Relaxed surfaces of NiSi2 (Fm-3m)

Miller indices refer to the conventional cell with roughly a = 5.4 Å. A slab's termination, or an adsorbate's site, needn't be the most stable one. Unless it was free, the lattice is the bulk crystal's, which may come from another functional.

A (110) slab with H added as an adsorbate (HNi8Si16), relaxed in RPBE with the first 12 atoms held:
25
Lattice="3.8744 5.4793 0 -3.8744 5.4793 0 0 0 19.7917" pbc="T T F"
Si -1.937 4.017 5.748
Si 1.937 4.017 5.748
Si -1.937 6.942 5.748
Si 1.937 6.942 5.748
Ni 0 0 5.753
Ni 0 5.479 5.753
Si 0 1.377 7.602
Si 0 4.103 7.602
Si 0 6.856 7.602
Si 0 9.582 7.602
Ni -1.937 2.74 7.805
Ni 1.937 2.74 7.805
Ni 0 0 9.516
Ni 0 5.479 9.483
Si -1.922 4.128 9.668
Si 1.922 4.128 9.668
Si -1.922 6.831 9.668
Si 1.922 6.831 9.668
Si 0 1.422 11.462
Ni -1.937 2.74 11.509
Ni 1.937 2.74 11.509
Si 0 9.536 11.462
Si 0 4.205 11.555
Si 0 6.755 11.556
H 0 10.957 12.433

A (110) slab with H added as an adsorbate (HNi8Si16), relaxed in RPBE with the first 12 atoms held:
25
Lattice="3.8744 5.4793 0 -3.8744 5.4793 0 0 0 19.7917" pbc="T T F"
Si -1.937 4.017 5.748
Si 1.937 4.017 5.748
Si -1.937 6.942 5.748
Si 1.937 6.942 5.748
Ni 0 0 5.753
Ni 0 5.479 5.753
Si 0 1.377 7.602
Si 0 4.103 7.602
Si 0 6.856 7.602
Si 0 9.582 7.602
Ni -1.937 2.74 7.805
Ni 1.937 2.74 7.805
Ni -0.017 0.026 9.539
Ni -0.032 5.437 9.472
Si 1.865 6.824 9.637
Si -1.975 4.107 9.689
Si 1.925 4.088 9.718
Si -1.934 6.834 9.662
Si 0.009 6.712 11.515
Ni 1.932 8.176 11.522
Si -0.02 9.635 11.548
Si -0.107 1.241 11.628
Si -0.017 4.164 11.564
Ni -1.92 8.152 11.575
H -2.712 7.06 12.596

A (110) slab with H added as an adsorbate (HNi8Si16), relaxed in RPBE with the first 12 atoms held:
25
Lattice="3.8744 5.4793 0 -3.8744 5.4793 0 0 0 19.7917" pbc="T T F"
Si -1.937 4.017 5.748
Si 1.937 4.017 5.748
Si -1.937 6.942 5.748
Si 1.937 6.942 5.748
Ni 0 0 5.753
Ni 0 5.479 5.753
Si 0 1.377 7.602
Si 0 4.103 7.602
Si 0 6.856 7.602
Si 0 9.582 7.602
Ni -1.937 2.74 7.805
Ni 1.937 2.74 7.805
Ni -0.006 5.47 9.499
Ni 0.006 10.949 9.499
Si -1.937 4.108 9.699
Si 1.937 4.088 9.732
Si 1.937 6.836 9.681
Si -1.937 6.862 9.685
Si -0.002 1.285 11.577
Si -0.006 4.2 11.588
Si 0.002 6.764 11.577
Ni -1.937 8.173 11.613
Ni 1.937 8.202 11.55
Si 0.006 9.679 11.588
H -1.937 7.398 12.937
